Relaxed structures from a DFT study of C on O's site next to N on O's site in HfO2 (P21/c); on the O site with 3 Hf at a mean 2.08 Å and the O site with 3 Hf at a mean 2.08 Å

They can include metastable forms, forms that only their symmetry keeps from distorting, and reference structures, such as a clean host or a free molecule. Many lattices were held, and may come from another functional. Learned potentials proposed many of the starting structures, and made any amorphous part.

A supercell with the defect (1 C, 48 Hf, 1 N and 94 O atoms, charge +2, net moment 1 μB), relaxed in HSE06:
144
Lattice="-4.2489 10.3633 -5.2169 4.2489 10.3633 5.2169 11.0918 -5.1816 -5.2374" pbc="T T T"
Hf 7.424 5.336 -8.88
O 6.076 6.55 -7.924
O 6.623 3.836 -7.707
O 6.65 9.029 -7.735
O 8.443 6.038 -7.116
O 8.493 11.219 -7.064
O 8.467 0.856 -7.035
O 3.339 6.035 -7.026
Hf 5.09 10.15 -6.759
Hf 5.023 4.958 -6.706
Hf 7.304 2.37 -6.308
Hf 2.204 7.578 -6.328
Hf 7.297 7.563 -6.297
O 9.048 -1.725 -6.06
O 9.037 3.491 -6.14
O -1.145 8.556 -6.117
O 3.886 3.455 -6.008
O 3.923 8.638 -6.041
O 9.02 8.634 -6.023
O 10.848 1.255 -5.369
O 0.712 11.635 -5.352
O 5.733 11.612 -5.35
O 10.957 -3.892 -5.303
O 5.736 1.256 -5.339
O 5.733 6.428 -5.325
O 10.849 6.439 -5.328
O 0.615 6.468 -5.331
O 10.863 11.6 -5.346
O 6.205 3.916 -5.108
O 1.139 9.115 -5.128
O 6.22 9.094 -5.116
O 8.056 1.742 -4.45
O 2.937 6.894 -4.433
O 8.057 6.88 -4.445
O 2.954 12.096 -4.407
O 8.027 12.061 -4.449
C -1.621 11.236 -4.299
Hf 9.737 -2.329 -4.156
Hf 9.773 2.81 -4.169
Hf -0.408 7.951 -4.22
Hf 9.713 13.118 -4.167
Hf 4.646 2.79 -4.131
Hf 4.653 7.976 -4.14
Hf 9.757 8.002 -4.138
Hf -0.318 13.216 -4.127
Hf 4.672 13.176 -4.143
N -1.5 10.04 -4.005
Hf 6.868 0.226 -3.718
Hf 12.001 0.199 -3.714
Hf 1.778 5.401 -3.705
Hf 6.87 5.386 -3.697
Hf 11.995 5.399 -3.691
Hf 1.788 10.592 -3.701
Hf 6.855 10.565 -3.697
Hf 11.982 10.592 -3.713
Hf 6.877 15.761 -3.718
O 8.595 -0.842 -3.443
O 3.46 4.281 -3.378
O 8.599 4.311 -3.445
O 3.46 9.473 -3.414
O 8.58 9.488 -3.416
O 3.499 14.698 -3.424
O 8.619 14.69 -3.433
O 10.432 1.338 -2.76
O 5.311 1.329 -2.735
O 0.213 6.518 -2.747
O 5.289 6.497 -2.717
O 10.434 6.526 -2.73
O 5.298 11.687 -2.727
O 10.415 11.702 -2.735
O 0.243 11.752 -2.672
O 5.31 16.887 -2.732
O 5.799 -1.323 -2.522
O 0.668 3.837 -2.522
O 5.779 3.841 -2.496
O 10.901 3.848 -2.529
O 0.503 9.048 -2.534
O 5.777 9.015 -2.506
O 10.908 9.045 -2.523
O 0.705 14.238 -2.504
O 5.8 14.204 -2.516
O 2.487 0.875 -1.761
O 7.632 0.876 -1.839
O 2.488 6.031 -1.8
O 7.617 6.051 -1.818
O 12.742 6.052 -1.813
O 2.492 11.205 -1.793
O 7.612 11.24 -1.821
O 2.483 16.385 -1.768
Hf 4.233 -0.206 -1.54
Hf -0.907 4.989 -1.546
Hf 4.211 4.96 -1.524
Hf 9.341 4.972 -1.544
Hf 4.214 10.139 -1.525
Hf 9.327 10.15 -1.538
Hf -0.871 10.241 -1.458
Hf -0.892 15.312 -1.525
Hf 4.237 15.335 -1.548
Hf 1.282 2.425 -1.179
Hf 6.485 2.374 -1.111
Hf 11.541 2.365 -1.125
Hf 1.311 7.555 -1.096
Hf 6.443 7.554 -1.09
Hf 11.55 7.566 -1.104
Hf 6.426 12.727 -1.089
Hf 1.357 12.758 -1.071
Hf 1.327 17.926 -1.092
O 13.259 3.437 -0.843
O 8.183 3.466 -0.812
O 3.022 8.634 -0.813
O 8.159 8.644 -0.812
O 3.077 13.803 -0.833
O 3.013 3.4 -0.723
O 4.875 6.436 -0.114
O 9.993 6.441 -0.126
O 4.865 11.618 -0.113
O 0.273 3.905 0.1
O 5.379 3.946 0.104
O 10.489 3.926 0.089
O 0.238 9.126 0.103
O 5.34 9.107 0.11
O 10.478 9.109 0.088
O 0.243 14.282 0.109
O 5.354 14.311 0.095
O 0.173 19.458 0.11
O 2.068 6.881 0.781
O 7.179 6.934 0.813
O 12.306 6.91 0.779
O 2.064 12.101 0.813
O 7.162 12.087 0.811
O 2.025 17.412 0.879
Hf 3.783 7.973 1.069
Hf 8.906 8.001 1.072
Hf 3.786 13.175 1.056
Hf 6.035 5.425 1.533
Hf 6.007 10.568 1.522
O 2.585 4.19 1.824
O 2.618 9.489 1.812
O 7.742 9.53 1.79
O 2.637 14.728 1.76
O 4.437 6.516 2.492
O 4.433 11.704 2.497
O 4.924 9.029 2.728
Hf 3.342 10.126 3.678
